Relaxed structures from a DFT study of the gas-phase insertion Ti(N(CH3)2)2Cl2 + SiH2 → Ti(N(CH3)2)2(SiH2Cl)Cl

They can include metastable forms and fragments. Learned potentials proposed many of the starting structures.

A free molecule (4 C, 2 Cl, 14 H, 2 N, 1 Si and 1 Ti atoms, singlet), relaxed in ωB97X-D3(BJ):
24
pbc="F F F"
Ti 0.826 0.493 0.033
C -2.084 1.269 -0.042
H -2.126 0.584 -0.9
H -2.506 2.237 -0.365
H -2.721 0.858 0.761
N -0.718 1.438 0.414
C -0.586 2.415 1.489
H -1.214 2.132 2.354
H 0.458 2.475 1.834
H -0.887 3.421 1.148
C -0.38 -1.57 -1.721
H -1.283 -1.259 -1.179
H -0.239 -2.647 -1.522
H -0.548 -1.434 -2.805
N 0.777 -0.815 -1.275
C 2.032 -1.292 -1.845
H 2.194 -2.356 -1.596
H 2.881 -0.713 -1.454
H 2.026 -1.19 -2.945
Cl 2.779 1.538 0.363
Si 0.579 -1.051 2.007
H 0.501 -0.392 3.343
H 1.537 -2.184 2.156
Cl -1.298 -1.958 1.747

An intermediate (4 C, 2 Cl, 14 H, 2 N, 1 Si and 1 Ti atoms, singlet), relaxed in ωB97X-D3(BJ):
24
pbc="F F F"
Ti -0.211 0.424 0.709
C 1.817 0.106 -1.263
H 2.25 -0.83 -1.662
H 2.554 0.917 -1.403
H 0.927 0.353 -1.859
N 1.477 -0.052 0.143
C 2.614 -0.4 0.978
H 3.396 0.379 0.918
H 2.3 -0.507 2.023
H 3.055 -1.357 0.644
C -1.212 -1.593 -1.283
H -1.564 -1.336 -2.299
H -0.15 -1.869 -1.336
H -1.777 -2.48 -0.941
N -1.4 -0.49 -0.368
C -2.784 -0.088 -0.189
H -2.861 0.724 0.554
H -3.396 -0.931 0.178
H -3.218 0.286 -1.134
Cl -0.393 2.586 -0.498
Cl -0.39 -0.664 2.683
Si -0.395 3.007 1.728
H -1.401 1.831 1.839
H 0.762 1.982 1.838
